Relaxed structures from a DFT study of O in place of N at the 180° domain wall on (21-30) in wurtzite AlN

They can include metastable forms and reference structures, such as a clean host or a free molecule. Learned potentials proposed many of the starting structures, and made any amorphous part.

The defect with the wall at one place (Al108N107O, charge +1), relaxed in r2SCAN+rVV10:
216
Lattice="9.9454 0 0 0 8.2116 0 -0.0002 2.931 27.5021" pbc="T T T"
N 2.636 0.24 0.37
N 7.609 0.24 0.371
Al 4.551 0.252 0.385
Al 9.524 0.252 0.384
N 0.149 1.984 0.71
Al 2.065 1.97 0.72
N 5.122 1.984 0.712
Al 7.037 1.97 0.721
N 2.632 5.526 1.393
Al 4.553 5.529 1.408
N 7.605 5.526 1.393
Al 9.526 5.529 1.407
N 0.163 7.278 1.708
Al 2.05 7.272 1.705
N 5.136 7.279 1.708
Al 7.023 7.272 1.706
N 2.647 2.589 2.387
Al 4.538 2.588 2.388
N 7.62 2.589 2.387
Al 9.51 2.587 2.387
N 0.161 4.341 2.726
Al 2.053 4.345 2.724
N 5.134 4.341 2.727
Al 7.026 4.346 2.724
N 2.643 7.865 3.4
Al 4.54 7.868 3.408
N 7.616 7.865 3.4
Al 9.512 7.868 3.408
N 0.157 1.414 3.742
Al 2.055 1.412 3.745
N 5.13 1.415 3.742
Al 7.028 1.412 3.745
N 2.644 4.929 4.418
Al 4.541 4.929 4.423
N 7.617 4.929 4.418
Al 9.514 4.929 4.423
N 0.158 6.69 4.755
Al 2.057 6.69 4.755
N 5.13 6.69 4.755
Al 7.029 6.69 4.755
N 2.644 1.998 5.438
Al 4.543 1.998 5.438
N 7.617 1.998 5.438
Al 9.516 1.998 5.438
N 0.158 3.758 5.775
Al 2.054 3.759 5.77
N 5.13 3.759 5.775
Al 7.027 3.759 5.77
Al 4.541 7.277 6.448
Al 9.514 7.276 6.448
N 2.644 7.274 6.451
N 7.616 7.274 6.451
N 0.157 0.823 6.793
Al 2.054 0.82 6.785
N 5.129 0.823 6.793
Al 7.026 0.82 6.785
N 2.647 4.347 7.467
Al 4.539 4.343 7.47
N 7.62 4.347 7.466
Al 9.512 4.343 7.47
N 0.161 6.099 7.806
Al 2.051 6.101 7.806
N 5.133 6.099 7.806
Al 7.024 6.101 7.806
N 2.649 1.409 8.485
Al 4.536 1.416 8.488
N 7.622 1.409 8.485
Al 9.509 1.416 8.488
N 0.146 3.162 8.8
Al 2.066 3.159 8.786
N 5.118 3.162 8.799
Al 7.039 3.159 8.785
N 2.635 6.704 9.482
Al 4.551 6.718 9.473
N 7.608 6.704 9.481
Al 9.523 6.718 9.473
N 0.149 8.448 9.824
Al 2.064 8.436 9.81
N 5.122 8.448 9.822
Al 7.037 8.436 9.809
Al 0.249 3.77 10.571
N 2.163 3.758 10.574
Al 5.222 3.771 10.57
N 7.136 3.758 10.573
Al 2.736 5.489 10.907
N 4.651 5.503 10.913
Al 7.708 5.489 10.906
N 9.623 5.502 10.914
Al 0.248 9.047 11.596
N 2.168 9.044 11.598
Al 5.221 9.048 11.594
N 7.141 9.044 11.596
Al 2.753 2.579 11.892
N 4.639 2.586 11.911
Al 7.725 2.579 11.89
N 9.611 2.585 11.912
Al 0.267 6.106 12.572
N 2.156 6.108 12.59
Al 5.239 6.107 12.572
N 7.129 6.108 12.588
Al 2.752 7.864 12.912
N 4.643 7.861 12.93
Al 7.723 7.864 12.91
N 9.615 7.859 12.934
Al 0.267 3.175 13.594
N 2.162 3.172 13.603
Al 5.239 3.175 13.594
N 7.136 3.172 13.601
Al 2.754 4.93 13.929
N 4.65 4.934 13.942
Al 7.723 4.93 13.928
N 9.621 4.933 13.944
N 2.162 8.448 14.627
N 7.138 8.449 14.622
Al 0.268 8.451 14.609
Al 5.24 8.451 14.61
Al 2.753 2 14.945
Al 7.723 1.999 14.942
N 4.652 1.999 14.957
N 9.623 1.998 14.962
Al 0.276 5.516 15.617
N 2.168 5.518 15.636
Al 5.24 5.518 15.623
N 7.139 5.519 15.634
Al 2.76 7.275 15.962
N 4.656 7.279 15.978
Al 7.723 7.275 15.956
N 9.624 7.27 15.99
Al 0.271 2.587 16.638
Al 5.242 2.585 16.639
N 2.165 2.587 16.655
N 7.143 2.586 16.651
Al 2.762 4.346 16.977
N 4.657 4.346 16.992
Al 7.724 4.344 16.972
N 9.625 4.358 16.996
Al 0.289 7.905 17.618
N 2.156 7.857 17.678
Al 5.249 7.869 17.655
N 7.163 7.863 17.668
Al 2.763 9.629 18.003
N 4.659 9.621 18.002
Al 7.725 9.634 18.001
N 9.627 9.618 18.014
Al 0.289 4.879 18.667
N 2.157 4.95 18.682
Al 5.249 4.926 18.676
N 7.163 4.937 18.679
Al 2.787 6.694 19.018
N 4.677 6.692 19.018
Al 7.652 6.693 19.018
O 9.617 6.693 19.017
Al 0.279 10.218 19.699
N 2.171 10.217 19.694
Al 5.243 10.211 19.696
N 7.143 10.214 19.694
Al 2.764 3.763 20.039
N 4.659 3.762 20.028
Al 7.725 3.757 20.043
N 9.627 3.775 20.03
N 2.156 7.275 20.692
Al 5.248 7.281 20.721
N 7.162 7.278 20.705
Al 0.288 7.3 20.77
N 4.657 9.035 21.046
N 9.625 9.035 21.033
Al 2.762 9.044 21.052
Al 7.724 9.047 21.056
Al 0.277 4.341 21.738
N 2.169 4.346 21.721
Al 5.241 4.344 21.733
N 7.14 4.345 21.723
N 9.624 6.103 22.044
Al 2.76 6.101 22.072
N 4.656 6.107 22.058
Al 7.723 6.098 22.078
N 2.164 9.621 22.735
N 7.139 9.622 22.739
Al 0.268 9.626 22.756
Al 5.239 9.624 22.754
Al 2.757 3.17 23.085
N 4.652 3.172 23.075
Al 7.724 3.172 23.087
N 9.622 3.172 23.071
N 2.162 6.687 23.748
Al 0.267 6.69 23.768
Al 5.238 6.691 23.767
N 7.137 6.687 23.752
Al 2.754 8.446 24.101
N 4.65 8.448 24.094
Al 7.725 8.446 24.102
N 9.622 8.446 24.089
Al 0.266 3.754 24.785
N 2.156 3.759 24.765
Al 5.238 3.756 24.785
N 7.13 3.76 24.767
Al 2.753 5.513 25.121
N 4.643 5.513 25.106
Al 7.724 5.513 25.124
N 9.615 5.511 25.101
Al 0.266 9.041 25.804
N 2.152 9.034 25.783
Al 5.239 9.041 25.805
N 7.126 9.034 25.784
Al 2.735 10.783 26.101
N 4.655 10.787 26.1
Al 7.707 10.783 26.102
N 9.627 10.786 26.098
Al 0.249 6.13 26.788
N 2.164 6.117 26.78
Al 5.222 6.13 26.789
N 7.138 6.117 26.782
Al 2.736 7.849 27.124
Al 7.708 7.849 27.125
N 4.65 7.861 27.122
N 9.622 7.86 27.12

The defect with the wall at one place (Al108N107O, charge +1), relaxed in r2SCAN+rVV10:
216
Lattice="9.9454 0 0 0 8.2116 0 -0.0002 2.931 27.5021" pbc="T T T"
N 2.651 0.239 0.38
N 7.624 0.239 0.381
Al 4.565 0.252 0.377
Al 9.538 0.251 0.378
N 0.163 1.983 0.721
Al 2.079 1.97 0.712
N 5.136 1.984 0.72
Al 7.051 1.97 0.713
N 2.645 5.525 1.402
Al 4.566 5.529 1.401
N 7.619 5.525 1.405
Al 9.538 5.528 1.402
N 0.175 7.278 1.719
Al 2.062 7.271 1.697
N 5.147 7.279 1.718
Al 7.034 7.271 1.698
N 2.657 2.589 2.395
Al 4.548 2.588 2.379
N 7.63 2.589 2.396
Al 9.519 2.587 2.379
N 0.171 4.34 2.741
Al 2.063 4.345 2.716
N 5.143 4.342 2.737
Al 7.034 4.345 2.719
N 2.65 7.865 3.408
Al 4.547 7.868 3.4
N 7.623 7.865 3.41
Al 9.519 7.867 3.4
Al 2.063 1.411 3.735
N 5.135 1.415 3.749
Al 7.032 1.411 3.736
N 0.164 1.414 3.751
N 2.647 4.93 4.429
Al 4.545 4.933 4.417
N 7.623 4.929 4.434
Al 9.517 4.933 4.415
Al 2.062 6.692 4.749
N 0.162 6.691 4.769
N 5.133 6.692 4.764
Al 7.032 6.692 4.751
N 2.646 2 5.441
Al 4.545 1.999 5.429
N 7.617 1.999 5.443
Al 9.509 1.996 5.423
N 0.161 3.751 5.797
Al 2.061 3.756 5.762
N 5.129 3.76 5.785
Al 7.025 3.756 5.769
Al 4.542 7.277 6.446
Al 9.513 7.28 6.445
N 2.641 7.279 6.457
N 7.619 7.279 6.462
N 0.159 0.839 6.803
Al 2.06 0.826 6.778
N 5.126 0.827 6.799
Al 7.022 0.828 6.784
Al 9.495 4.386 7.424
N 2.621 4.345 7.475
Al 4.535 4.35 7.462
N 7.628 4.338 7.485
N 0.157 6.099 7.82
Al 2.059 6.115 7.808
N 5.125 6.102 7.808
Al 7.021 6.11 7.809
N 2.62 1.419 8.486
Al 4.535 1.407 8.482
N 7.626 1.431 8.489
Al 9.494 1.361 8.474
O 0.166 3.174 8.823
Al 2.132 3.174 8.824
N 5.107 3.173 8.824
Al 6.997 3.175 8.824
N 2.64 6.695 9.5
Al 4.541 6.692 9.502
N 7.613 6.698 9.5
Al 9.505 6.699 9.506
Al 2.059 8.45 9.85
N 0.157 8.467 9.836
N 5.124 8.454 9.834
Al 7.019 8.455 9.846
N 2.622 3.759 10.511
Al 4.536 3.761 10.527
N 7.628 3.756 10.499
Al 9.496 3.781 10.575
N 0.159 5.515 10.839
Al 2.061 5.529 10.863
N 5.126 5.516 10.852
Al 7.022 5.525 10.859
N 2.645 9.038 11.529
Al 4.543 9.036 11.539
N 7.615 9.038 11.528
Al 9.507 9.034 11.544
N 0.161 2.584 11.85
Al 2.061 2.579 11.884
N 5.128 2.588 11.864
Al 7.024 2.582 11.878
N 2.645 6.103 12.545
N 7.621 6.102 12.541
Al 4.546 6.104 12.56
Al 9.517 6.107 12.562
N 0.163 7.864 12.877
Al 2.061 7.864 12.893
N 5.133 7.865 12.881
Al 7.028 7.863 12.892
N 2.648 3.168 13.559
Al 4.547 3.172 13.573
N 7.623 3.168 13.554
Al 9.518 3.171 13.574
N 0.163 4.927 13.895
Al 2.061 4.927 13.909
N 5.136 4.929 13.9
Al 7.031 4.926 13.907
Al 4.548 8.448 14.592
Al 9.52 8.447 14.592
N 2.656 8.452 14.573
N 7.629 8.451 14.571
N 0.171 1.992 14.908
Al 2.062 1.993 14.93
N 5.143 1.994 14.912
Al 7.033 1.993 14.928
N 2.66 5.514 15.59
Al 4.547 5.522 15.612
N 7.634 5.514 15.589
Al 9.52 5.522 15.611
N 0.159 7.267 15.904
Al 2.08 7.264 15.908
N 5.131 7.268 15.906
Al 7.051 7.264 15.907
N 2.649 2.598 16.588
Al 4.564 2.611 16.596
N 7.623 2.598 16.586
Al 9.537 2.611 16.594
N 0.165 4.341 16.927
Al 2.079 4.329 16.932
N 5.137 4.342 16.929
Al 7.051 4.33 16.931
Al 0.264 7.875 17.692
N 2.178 7.863 17.679
Al 5.237 7.876 17.693
N 7.152 7.863 17.679
Al 2.75 9.593 18.029
N 4.666 9.608 18.02
Al 7.723 9.594 18.028
N 9.639 9.608 18.018
Al 0.262 4.941 18.716
N 2.182 4.938 18.702
Al 5.235 4.941 18.716
N 7.156 4.938 18.702
Al 2.765 6.684 19.014
N 4.652 6.69 19.017
Al 7.738 6.684 19.014
N 9.624 6.69 19.017
Al 0.277 10.211 19.696
N 2.168 10.212 19.696
Al 5.25 10.211 19.696
N 7.141 10.212 19.695
Al 2.762 3.757 20.032
N 4.654 3.753 20.035
Al 7.735 3.757 20.032
N 9.626 3.753 20.035
Al 0.275 7.279 20.717
N 2.172 7.277 20.708
Al 5.248 7.28 20.717
N 7.145 7.277 20.708
Al 2.76 9.035 21.054
N 4.658 9.038 21.051
Al 7.733 9.035 21.053
N 9.631 9.038 21.05
Al 0.274 4.341 21.732
N 2.171 4.341 21.727
Al 5.247 4.341 21.732
N 7.144 4.341 21.727
Al 2.759 6.102 22.064
N 4.658 6.102 22.064
Al 7.731 6.102 22.064
N 9.63 6.101 22.064
Al 0.272 9.622 22.747
N 2.171 9.622 22.746
Al 5.245 9.622 22.747
N 7.144 9.622 22.746
Al 2.761 3.171 23.079
N 4.657 3.171 23.084
Al 7.733 3.171 23.079
N 9.63 3.17 23.084
Al 0.274 6.688 23.757
N 2.171 6.686 23.759
Al 5.246 6.689 23.757
N 7.144 6.686 23.76
Al 2.762 8.444 24.094
N 4.658 8.446 24.102
Al 7.734 8.444 24.094
N 9.631 8.446 24.102
Al 0.276 3.755 24.779
N 2.167 3.759 24.775
Al 5.249 3.755 24.779
N 7.14 3.759 24.775
Al 2.764 5.513 25.114
N 4.654 5.511 25.114
Al 7.736 5.513 25.115
N 9.627 5.511 25.114
Al 0.279 9.04 25.797
N 2.165 9.033 25.793
Al 5.252 9.04 25.797
N 7.138 9.033 25.794
Al 2.749 10.783 26.094
N 4.669 10.786 26.108
Al 7.721 10.783 26.095
N 9.642 10.786 26.109
Al 0.264 6.13 26.781
N 2.179 6.116 26.79
Al 5.237 6.13 26.781
N 7.152 6.116 26.79
Al 2.75 7.848 27.118
Al 7.723 7.848 27.119
N 4.665 7.861 27.131
N 9.638 7.86 27.133

The defect with the wall at one place (Al108N107O, charge +1), relaxed in r2SCAN+rVV10:
216
Lattice="9.9454 0 0 0 8.2116 0 -0.0002 2.931 27.5021" pbc="T T T"
N 2.639 0.239 0.374
N 7.612 0.239 0.374
Al 4.554 0.251 0.38
Al 9.527 0.251 0.38
N 0.152 1.983 0.715
Al 2.068 1.97 0.716
N 5.125 1.983 0.715
Al 7.04 1.97 0.716
N 2.636 5.526 1.397
Al 4.556 5.528 1.403
N 7.609 5.526 1.397
Al 9.529 5.528 1.403
N 0.166 7.278 1.712
Al 2.053 7.271 1.701
N 5.139 7.278 1.712
Al 7.026 7.271 1.701
N 2.65 2.588 2.391
Al 4.541 2.587 2.383
N 7.623 2.588 2.391
Al 9.513 2.587 2.383
N 0.164 4.34 2.73
Al 2.056 4.345 2.719
N 5.137 4.34 2.73
Al 7.028 4.345 2.719
N 2.646 7.865 3.404
Al 4.543 7.867 3.403
N 7.619 7.865 3.403
Al 9.515 7.867 3.404
N 0.16 1.413 3.746
Al 2.058 1.411 3.74
N 5.133 1.414 3.745
Al 7.03 1.411 3.74
N 2.647 4.929 4.421
Al 4.543 4.929 4.418
N 7.619 4.929 4.421
Al 9.516 4.928 4.418
N 0.16 6.689 4.76
Al 2.059 6.689 4.751
N 5.133 6.689 4.759
Al 7.032 6.689 4.75
N 2.646 1.998 5.441
Al 4.545 1.998 5.434
N 7.619 1.998 5.441
Al 9.518 1.997 5.434
N 0.16 3.758 5.779
Al 2.056 3.758 5.765
N 5.132 3.758 5.778
Al 7.029 3.758 5.764
Al 4.543 7.276 6.444
Al 9.516 7.275 6.445
N 2.645 7.273 6.456
N 7.619 7.273 6.455
N 0.158 0.821 6.798
Al 2.055 0.819 6.781
N 5.131 0.822 6.796
Al 7.027 0.819 6.779
N 2.649 4.348 7.469
Al 4.54 4.343 7.465
N 7.622 4.346 7.469
Al 9.513 4.341 7.465
N 0.162 6.098 7.814
Al 2.054 6.1 7.804
N 5.134 6.099 7.809
Al 7.024 6.099 7.8
N 2.65 1.408 8.488
Al 4.538 1.415 8.483
N 7.624 1.409 8.486
Al 9.509 1.415 8.484
N 0.148 3.161 8.803
Al 2.071 3.158 8.78
N 5.118 3.162 8.801
Al 7.037 3.157 8.778
N 2.635 6.704 9.49
Al 4.552 6.721 9.469
N 7.611 6.702 9.485
Al 9.522 6.72 9.469
N 0.148 8.449 9.831
Al 2.067 8.438 9.809
N 5.125 8.449 9.825
Al 7.038 8.437 9.804
Al 0.258 3.769 10.562
N 2.167 3.759 10.574
Al 5.223 3.77 10.567
N 7.138 3.757 10.572
Al 2.746 5.486 10.905
N 4.658 5.505 10.916
Al 7.703 5.486 10.898
N 9.62 5.494 10.93
N 2.166 9.048 11.602
Al 5.225 9.048 11.593
N 7.149 9.045 11.594
Al 0.251 9.052 11.594
Al 2.759 2.581 11.89
N 4.644 2.587 11.914
Al 7.723 2.579 11.884
N 9.614 2.6 11.919
Al 0.288 6.151 12.53
N 2.149 6.101 12.598
Al 5.246 6.112 12.572
N 7.152 6.108 12.59
Al 2.76 7.872 12.919
N 4.649 7.859 12.925
Al 7.722 7.875 12.919
N 9.618 7.855 12.937
Al 0.286 3.126 13.591
N 2.154 3.193 13.601
Al 5.246 3.17 13.599
N 7.16 3.179 13.598
Al 2.783 4.935 13.939
N 4.673 4.935 13.938
Al 7.648 4.934 13.938
O 9.614 4.936 13.938
Al 0.277 8.458 14.623
N 2.167 8.457 14.615
Al 5.24 8.451 14.62
N 7.14 8.453 14.615
N 4.656 2.002 14.947
N 9.624 2.016 14.95
Al 2.76 2.004 14.958
Al 7.72 1.998 14.962
N 2.154 5.516 15.613
Al 5.245 5.521 15.641
N 7.16 5.519 15.625
Al 0.286 5.54 15.689
Al 2.759 7.285 15.973
N 4.655 7.275 15.967
Al 7.721 7.288 15.977
N 9.623 7.275 15.954
N 2.168 2.586 16.643
N 7.138 2.586 16.644
Al 0.276 2.582 16.659
Al 5.239 2.585 16.654
Al 2.759 4.342 16.992
N 4.654 4.348 16.978
Al 7.722 4.339 16.998
N 9.623 4.344 16.964
Al 0.268 7.866 17.675
N 2.163 7.861 17.655
Al 5.239 7.864 17.673
N 7.138 7.863 17.659
Al 2.755 9.622 18.009
N 4.651 9.623 17.996
Al 7.722 9.623 18.011
N 9.622 9.623 17.992
Al 0.267 4.931 18.689
N 2.162 4.931 18.668
Al 5.238 4.932 18.688
N 7.137 4.931 18.673
Al 2.752 6.69 19.024
N 4.649 6.69 19.013
Al 7.723 6.69 19.026
N 9.622 6.689 19.008
Al 0.265 10.207 19.703
N 2.161 10.208 19.689
Al 5.237 10.209 19.703
N 7.135 10.209 19.691
Al 2.751 3.756 20.037
N 4.648 3.757 20.027
Al 7.721 3.756 20.04
N 9.62 3.756 20.023
Al 0.263 7.276 20.717
N 2.16 7.275 20.705
Al 5.236 7.277 20.718
N 7.134 7.276 20.707
N 4.647 9.036 21.046
N 9.619 9.034 21.044
Al 2.75 9.035 21.055
Al 7.721 9.035 21.056
Al 0.262 4.342 21.731
N 2.159 4.343 21.719
Al 5.234 4.343 21.732
N 7.133 4.343 21.721
Al 2.748 6.101 22.069
N 4.646 6.102 22.061
Al 7.721 6.102 22.07
N 9.619 6.101 22.059
Al 0.261 9.621 22.75
N 2.16 9.621 22.74
N 7.132 9.622 22.741
Al 5.233 9.622 22.75
Al 2.749 3.17 23.081
N 4.646 3.171 23.077
Al 7.722 3.17 23.082
N 9.618 3.17 23.076
Al 0.262 6.688 23.76
N 2.159 6.686 23.755
Al 5.234 6.689 23.761
N 7.132 6.686 23.756
Al 2.75 8.444 24.097
N 4.646 8.446 24.097
Al 7.722 8.444 24.098
N 9.619 8.446 24.096
Al 0.263 3.754 24.78
N 2.155 3.759 24.769
Al 5.236 3.755 24.781
N 7.128 3.759 24.769
Al 2.751 5.512 25.118
N 4.642 5.511 25.11
Al 7.724 5.512 25.119
N 9.615 5.511 25.109
Al 0.266 9.04 25.8
N 2.153 9.033 25.788
Al 5.239 9.04 25.8
N 7.126 9.033 25.788
Al 2.736 10.783 26.097
N 4.656 10.786 26.102
Al 7.708 10.783 26.097
N 9.628 10.786 26.102
Al 0.251 6.129 26.784
N 2.167 6.116 26.785
Al 5.224 6.129 26.785
N 7.139 6.116 26.786
Al 2.738 7.848 27.121
Al 7.71 7.848 27.121
N 4.652 7.86 27.125
N 9.625 7.86 27.125

The defect with the wall at one place (Al108N107O, charge +1), relaxed in r2SCAN+rVV10:
216
Lattice="9.9454 0 0 0 8.2116 0 -0.0002 2.931 27.5021" pbc="T T T"
N 2.64 0.239 0.374
N 7.613 0.239 0.374
Al 4.554 0.251 0.38
Al 9.527 0.251 0.38
N 0.153 1.983 0.714
Al 2.068 1.97 0.716
N 5.125 1.983 0.714
Al 7.041 1.97 0.716
N 2.636 5.526 1.398
Al 4.557 5.528 1.403
N 7.609 5.526 1.397
Al 9.53 5.528 1.403
N 0.167 7.278 1.712
Al 2.054 7.271 1.701
N 5.14 7.278 1.712
Al 7.026 7.271 1.701
N 2.651 2.588 2.39
Al 4.541 2.587 2.382
N 7.624 2.588 2.389
Al 9.514 2.587 2.382
N 0.165 4.34 2.73
Al 2.057 4.345 2.72
N 5.138 4.341 2.73
Al 7.029 4.345 2.719
N 2.647 7.864 3.404
Al 4.543 7.867 3.404
N 7.62 7.865 3.403
Al 9.516 7.867 3.404
N 0.161 1.413 3.744
Al 2.059 1.411 3.739
N 5.134 1.414 3.743
Al 7.031 1.411 3.738
N 2.647 4.929 4.423
Al 4.544 4.93 4.419
N 7.62 4.929 4.422
Al 9.517 4.929 4.418
N 0.161 6.689 4.761
Al 2.06 6.69 4.752
N 5.133 6.69 4.76
Al 7.033 6.69 4.75
N 2.647 1.998 5.438
Al 4.545 1.997 5.43
N 7.621 1.998 5.437
Al 9.518 1.997 5.43
N 0.162 3.756 5.778
Al 2.059 3.757 5.769
N 5.134 3.756 5.778
Al 7.032 3.757 5.767
Al 4.546 7.276 6.448
Al 9.519 7.276 6.448
N 2.646 7.276 6.458
N 7.62 7.276 6.455
N 0.161 0.824 6.794
Al 2.058 0.824 6.781
N 5.133 0.825 6.793
Al 7.029 0.824 6.778
N 2.646 4.341 7.473
Al 4.543 4.344 7.46
N 7.619 4.341 7.471
Al 9.517 4.343 7.459
N 0.16 6.101 7.817
Al 2.057 6.099 7.798
N 5.13 6.102 7.814
Al 7.027 6.099 7.792
N 2.649 1.413 8.487
Al 4.541 1.409 8.479
N 7.623 1.414 8.482
Al 9.514 1.409 8.478
N 0.165 3.166 8.825
Al 2.056 3.167 8.818
N 5.135 3.166 8.825
Al 7.024 3.165 8.811
N 2.649 6.687 9.511
Al 4.539 6.696 9.501
N 7.625 6.689 9.5
Al 9.508 6.699 9.497
N 0.145 8.443 9.824
Al 2.069 8.44 9.801
N 5.119 8.442 9.817
Al 7.039 8.438 9.794
N 2.639 3.771 10.502
Al 4.557 3.786 10.486
N 7.61 3.768 10.494
Al 9.52 3.783 10.476
Al 2.069 5.498 10.825
N 5.131 5.518 10.842
Al 7.043 5.501 10.81
N 0.142 5.511 10.852
N 2.162 9.041 11.597
Al 5.224 9.049 11.583
N 7.142 9.038 11.587
Al 0.251 9.055 11.584
Al 2.745 2.559 11.923
N 4.658 2.571 11.932
Al 7.703 2.557 11.915
N 9.623 2.585 11.937
N 2.146 6.108 12.627
Al 5.236 6.119 12.607
N 7.179 6.108 12.604
Al 0.257 6.156 12.578
Al 2.758 7.863 12.915
N 4.645 7.86 12.922
Al 7.723 7.87 12.913
N 9.612 7.866 12.937
Al 0.287 3.123 13.586
N 2.149 3.195 13.605
Al 5.246 3.169 13.594
N 7.152 3.181 13.602
Al 2.781 4.938 13.933
N 4.667 4.931 13.939
Al 7.651 4.933 13.936
O 9.608 4.933 13.939
Al 0.277 8.465 14.623
N 2.167 8.46 14.613
Al 5.239 8.455 14.618
N 7.138 8.455 14.611
N 4.655 2.005 14.95
Al 2.76 2.004 14.963
Al 7.72 1.997 14.965
N 9.622 2.02 14.953
N 2.154 5.514 15.615
Al 5.245 5.52 15.643
N 7.158 5.516 15.625
Al 0.289 5.541 15.697
Al 2.758 7.285 15.97
N 4.654 7.275 15.964
Al 7.719 7.288 15.973
N 9.622 7.275 15.951
N 2.167 2.587 16.645
N 7.137 2.586 16.645
Al 0.275 2.583 16.661
Al 5.239 2.585 16.655
Al 2.759 4.342 16.994
N 4.654 4.348 16.98
Al 7.72 4.34 16.999
N 9.621 4.345 16.967
Al 0.267 7.867 17.674
N 2.162 7.861 17.654
Al 5.238 7.864 17.671
N 7.138 7.862 17.657
Al 2.754 9.621 18.01
N 4.65 9.623 17.997
Al 7.721 9.622 18.011
N 9.621 9.623 17.993
Al 0.266 4.931 18.692
N 2.161 4.931 18.67
Al 5.237 4.932 18.689
N 7.136 4.931 18.674
Al 2.752 6.69 19.024
N 4.649 6.691 19.013
Al 7.722 6.691 19.025
N 9.621 6.689 19.008
Al 0.264 10.207 19.703
N 2.161 10.208 19.69
Al 5.236 10.209 19.703
N 7.134 10.208 19.692
Al 2.75 3.756 20.038
N 4.647 3.757 20.027
Al 7.721 3.756 20.041
N 9.619 3.755 20.024
Al 0.263 7.276 20.717
N 2.16 7.276 20.705
Al 5.235 7.277 20.718
N 7.133 7.276 20.706
N 4.647 9.036 21.047
N 9.619 9.034 21.045
Al 2.749 9.035 21.056
Al 7.721 9.035 21.057
Al 0.262 4.342 21.731
N 2.159 4.343 21.72
Al 5.234 4.343 21.732
N 7.132 4.343 21.722
Al 2.748 6.102 22.069
N 4.646 6.102 22.061
Al 7.721 6.102 22.07
N 9.618 6.101 22.059
N 2.159 9.621 22.741
N 7.132 9.622 22.742
Al 0.261 9.621 22.75
Al 5.233 9.622 22.751
Al 2.749 3.17 23.081
N 4.646 3.171 23.077
Al 7.721 3.17 23.082
N 9.618 3.17 23.076
Al 0.262 6.688 23.76
N 2.159 6.686 23.755
Al 5.234 6.689 23.761
N 7.132 6.686 23.756
Al 2.75 8.444 24.098
N 4.646 8.446 24.097
Al 7.722 8.444 24.098
N 9.619 8.446 24.096
Al 0.264 3.754 24.78
N 2.155 3.759 24.769
Al 5.236 3.755 24.781
N 7.128 3.759 24.77
Al 2.752 5.512 25.118
N 4.642 5.511 25.11
Al 7.724 5.512 25.118
N 9.615 5.511 25.109
Al 0.266 9.04 25.8
N 2.153 9.033 25.788
Al 5.239 9.04 25.8
N 7.126 9.033 25.788
Al 2.736 10.783 26.097
N 4.656 10.786 26.102
Al 7.709 10.783 26.097
N 9.629 10.785 26.102
Al 0.252 6.129 26.784
N 2.167 6.117 26.785
Al 5.224 6.129 26.784
N 7.14 6.117 26.785
Al 2.738 7.848 27.121
Al 7.711 7.848 27.121
N 4.653 7.86 27.125
N 9.625 7.86 27.125
